Relaxed structures from a DFT study of the aqueous cleavage of the Si-N bond of Si(NH2)3-N(CH3)2 (a cluster model of SiCN) by HF; 3 further explicit waters

They can include metastable forms and fragments. Learned potentials proposed many of the starting structures.

The reactants' complex (2 C, 1 F, 19 H, 4 N, 3 O and 1 Si atoms, singlet), relaxed in B3LYP-D4 in a continuum of water:
30
pbc="F F F"
C 2.02 -0.427 0.02
N 0.636 -0.095 0.468
C 0.463 -0.391 1.92
Si 0.136 1.641 -0.005
N 0.1 1.616 -1.686
N -1.393 1.803 0.758
N 1.288 2.74 0.565
F -0.931 -1.895 -0.792
O -0.986 -0.831 -3.175
O 0.281 -3.923 0.353
O -3.012 -0.581 0.24
H 2.111 -0.231 -1.054
H 2.741 0.189 0.574
H 2.212 -1.489 0.221
H 1.068 0.309 2.511
H 0.794 -1.419 2.116
H -0.595 -0.295 2.19
H -0.311 0.866 -2.248
H 0.392 2.418 -2.238
H -1.434 1.858 1.776
H -1.996 2.529 0.367
H 2.249 2.76 0.231
H 1.187 3.198 1.467
H -1.919 -0.748 -3.42
H -0.993 -1.279 -2.287
H -0.003 -0.758 -0.048
H -0.179 -3.158 -0.082
H 0.91 -3.51 0.963
H -2.531 0.253 0.439
H -2.305 -1.151 -0.146

The products' complex (2 C, 1 F, 19 H, 4 N, 3 O and 1 Si atoms, singlet), relaxed in B3LYP-D4 in a continuum of water:
30
pbc="F F F"
C 2.866 2.366 -0.15
N 3.005 1.011 -0.683
C 2.879 0.942 -2.138
Si -0.374 -0.524 0.299
N -1.288 0.256 1.584
N -1.204 -1.351 -1.003
N -0.551 -2.246 1.363
F -0.328 0.934 -0.598
O 1.265 -0.699 0.467
O -4.029 -1.465 -0.731
O -4.073 0.135 1.572
H 3.586 3.079 -0.597
H 3.016 2.354 0.94
H 1.849 2.738 -0.353
H 3.039 -0.093 -2.476
H 1.863 1.247 -2.434
H 3.6 1.599 -2.663
H -1.178 1.269 1.608
H -3.073 0.19 1.544
H -1.115 -0.906 -1.916
H -3.042 -1.419 -0.834
H -1.052 -2.352 -1.114
H -1.524 -2.531 1.513
H 3.918 0.64 -0.411
H -0.081 -3.028 0.898
H -4.377 1.041 1.41
H -1.162 -0.098 2.532
H -4.189 -0.906 0.06
H 1.871 -0.016 0.02
H -0.119 -2.166 2.288

An intermediate (2 C, 1 F, 19 H, 4 N, 3 O and 1 Si atoms, singlet), relaxed in B3LYP-D4 in a continuum of water:
30
pbc="F F F"
C 0.101 -0.682 2.334
N 0.642 0.11 1.201
C 1.885 -0.523 0.691
Si -0.726 0.65 -0.296
N 0.525 1.682 -0.971
N -1.795 1.279 0.942
N -0.812 -1.031 -0.75
F -1.817 1.076 -1.549
O 1.035 -1.826 -2.769
O 2.281 0.683 -2.896
O -3.568 -0.78 1.686
H -0.746 -0.163 2.794
H -0.233 -1.664 1.975
H 0.885 -0.834 3.091
H 2.318 0.084 -0.111
H 1.651 -1.521 0.299
H 2.616 -0.624 1.507
H 0.394 -1.554 -2.063
H 0.135 2.446 -1.523
H -1.403 1.623 1.817
H -2.923 -0.067 1.423
H -2.453 1.975 0.593
H -0.618 -1.754 -0.061
H 0.919 1.015 1.596
H 2.089 1.177 -3.707
H -3.11 -1.607 1.479
H 1.216 2.081 -0.337
H 1.629 1.034 -2.221
H 1.546 -1.001 -2.924
H -1.662 -1.283 -1.252
